Relaxed surfaces of La2CaSiO6 (Cmc21)

Miller indices refer to the conventional cell with roughly a = 9.2 Å, b = 11.7 Å, c = 5.6 Å. A slab's termination, or an adsorbate's site, needn't be the most stable one. Unless it was free, the lattice is the bulk crystal's, which may come from another functional.

A (110) slab (4 Ca, 8 La, 24 O and 4 Si atoms), relaxed in r2SCAN with the first 16 atoms held:
40
Lattice="5.6025 0 0 0 7.4389 0 0 0 29.3084" pbc="T T F"
O 1.31 6.373 12.095
O 4.112 6.627 12.299
La 2.822 4.742 12.424
O 4.275 2.656 13.152
Si 0.296 2.775 13.247
O 1.028 1.413 13.813
La 0.021 6.662 13.962
O 0.82 4.002 14.229
O 3.621 5.063 15.079
La 2.822 2.402 15.346
O 3.829 0.212 15.495
Si 3.097 6.289 16.061
O 1.474 6.409 16.157
La 0.021 4.323 16.884
O 1.31 2.438 17.01
O 4.112 2.691 17.213
O 3.505 3.182 8.138
La 2.964 0.735 8.171
O 3.63 5.953 8.172
Si 3.079 4.594 8.884
O 1.493 4.672 9.25
O 1.279 0.819 9.517
La 5.598 2.814 9.675
O 4.128 0.975 9.988
O 3.97 4.509 10.311
Ca 5.447 6.485 10.298
Ca 2.603 0.817 11.71
O 1.042 2.987 11.801
O 3.843 6.077 17.508
Ca 5.404 0.808 17.598
Ca 2.646 2.58 19.01
O 1.169 4.556 18.998
O 1.327 0.651 19.32
La 2.796 6.25 19.634
O 4.08 0.806 19.792
O 4.294 4.393 20.059
Si 0.278 4.471 20.424
La 0.163 0.891 21.138
O 0.829 3.112 21.136
O 0.704 5.882 21.171

A (221) slab (8 Ca, 16 La, 48 O and 8 Si atoms), relaxed in r2SCAN with the first 34 atoms held:
80
Lattice="7.4389 0 0 1.6256 13.3508 0 0 0 28.1974" pbc="T T F"
Si 6.289 7.689 11.829
Ca 8.216 10.46 11.786
O 2.656 2.393 11.865
La 6.662 3.965 11.918
O 4.002 4.782 12.128
Ca 0.848 0.199 12.168
La 2.402 7.069 12.28
O 6.627 1.792 12.493
La 4.323 10.256 12.512
O 1.413 4.73 12.591
Si 2.775 3.808 12.668
O 7.651 7.995 12.702
O 5.063 7.594 12.938
O 2.438 11.407 13.108
O 6.409 11.08 13.912
O 4.409 0.444 14.054
O 6.373 4.033 14.186
O 3.03 3.632 14.285
O 1.066 0.518 14.46
La 4.742 5.48 14.732
Ca 6.59 1.811 14.832
O 2.656 7.095 14.911
Si 6.289 12.391 14.876
La 6.662 8.667 14.964
Ca 0.848 4.901 15.215
O 4.002 9.483 15.175
La 2.402 11.771 15.326
O 6.627 6.494 15.539
La 2.697 1.607 15.558
O 1.413 9.432 15.637
Si 2.775 8.51 15.714
O 7.651 12.697 15.748
O 5.063 12.296 15.984
O 0.812 2.758 16.154
O 6.7 1.729 7.985
O 6.276 4.524 8.232
O 7.947 7.818 8.262
O 2.668 4.232 8.526
La 6.408 9.243 8.68
Si 6.459 3.032 8.876
Ca 0.839 5.688 8.894
La 8.147 12.882 8.853
O 4.371 10.833 8.985
O 8.115 10.536 9.091
Ca 2.355 8.967 9.177
O 5.661 13.315 9.172
La 2.43 2.212 9.298
O 3.063 13.249 9.335
La 4.378 5.285 9.547
Si 4.412 12.329 9.627
O 5.141 2.875 9.915
O 7.792 3.227 9.858
O 2.734 6.795 9.932
O 6.412 6.415 10.816
O 6.078 9.1 10.995
O 8.023 12.679 11.051
O 4.541 12.315 11.277
O 2.589 9.178 11.379
La 4.732 0.746 11.785
O 4.796 2.289 16.946
O 4.54 5.084 17.05
O 6.32 8.738 17.202
O 3.074 8.309 17.316
O 1.036 5.149 17.465
O 1.94 0.768 17.605
O 2.542 11.5 17.744
Ca 6.649 6.402 17.84
La 4.797 10.365 17.818
Si 4.652 3.641 17.912
Ca 8.322 9.504 18.104
La 0.802 2.873 18.342
La 6.759 13.296 18.309
La 2.583 6.22 18.529
O 6.83 11.192 18.458
Si 2.993 12.903 18.547
O 3.225 3.628 18.735
O 6.034 3.791 18.765
O 7.424 0.248 19.124
O 8.322 7.447 19.059
O 4.359 12.388 19.292
